Relaxed crystal structures

HAsO2 (Pna21), relaxed in r2SCAN+rVV10:
{"group": "Pna2_1", "cell": {"a": 8.735, "b": 5.002, "c": 4.516}, "sites": [["H", "4a", 0.0222, 0.0252, 0], ["As", "4a", 0.1188, 0.4233, 0.2032], ["O", "4a", -0.0733, 0.9272, 0.6892], ["O", "4a", 0.0681, 0.4605, 0.5839]]}

TlAsO2 (Pca21), relaxed in r2SCAN+rVV10:
{"group": "Pca2_1", "cell": {"a": 5.216, "b": 11.828, "c": 4.732}, "sites": [["Tl", "4a", 0.9976, 0.1252, 0], ["As", "4a", 0.0378, 0.3575, 0.534], ["O", "4a", -0.0445, 0.2169, 0.4921], ["O", "4a", 0.1304, 0.3458, 0.9076]]}
